Relaxed surfaces of ThHg6 (R-3)

Miller indices refer to the conventional cell with roughly a = 8.7 Å, c = 8.0 Å. A slab's termination, or an adsorbate's site, needn't be the most stable one. Unless it was free, the lattice is the bulk crystal's, which may come from another functional.

A (10-11) slab (18 Hg and 3 Th atoms), relaxed in r2SCAN:
21
Lattice="5.6713 0 0 -0.8959 5.6001 0 0 0 32.8765" pbc="T T F"
Hg 1.046 0.696 8.068
Hg 3.801 0.779 9.474
Hg 4.978 3.596 9.902
Th 0.936 0.896 11.181
Hg 2.133 3.98 11.442
Hg 3.776 1.562 12.657
Hg 4.682 4.452 13.365
Hg 0.979 2.167 14.114
Hg 1.929 5.108 14.817
Hg 3.751 2.578 15.691
Th 0 0 16.438
Hg 1.024 3.022 17.186
Hg 2.847 0.492 18.06
Hg 3.797 3.433 18.762
Hg 0.093 1.148 19.512
Hg 1 4.038 20.22
Hg 2.643 1.62 21.434
Th 3.84 4.704 21.695
Hg -0.202 2.004 22.974
Hg 0.975 4.821 23.403
Hg 3.73 4.905 24.809

A (11-20) slab (24 Hg and 4 Th atoms), relaxed in r2SCAN:
28
Lattice="5.6713 0 0 -1.7918 7.1383 0 0 0 32.2175" pbc="T T F"
Hg 0.228 2.412 7.849
Hg 3.63 4.385 8.242
Hg 0.933 5.639 8.935
Hg 2.819 1.651 9.711
Th 3.846 7.106 9.915
Hg -0.025 3.064 10.924
Hg 2.858 4.473 11.499
Hg 0.176 6.04 12.135
Hg 4.516 0.54 12.8
Hg 1.91 2.024 13.178
Th 4.762 3.542 14.117
Hg 1.927 5.117 14.609
Hg -0.903 6.666 15.005
Hg 3.661 1.004 15.796
Hg 1.115 2.565 16.421
Hg 3.886 4.041 17.212
Hg 1.057 5.59 17.609
Th 0.013 0.027 18.101
Hg 2.866 1.545 19.039
Hg 0.259 3.029 19.417
Hg 2.808 4.667 20.082
Hg 0.126 6.234 20.719
Hg 4.8 0.505 21.293
Th -0.863 3.602 22.303
Hg 1.957 1.918 22.507
Hg 2.05 5.069 23.283
Hg -0.647 6.322 23.975
Hg 4.547 1.157 24.369
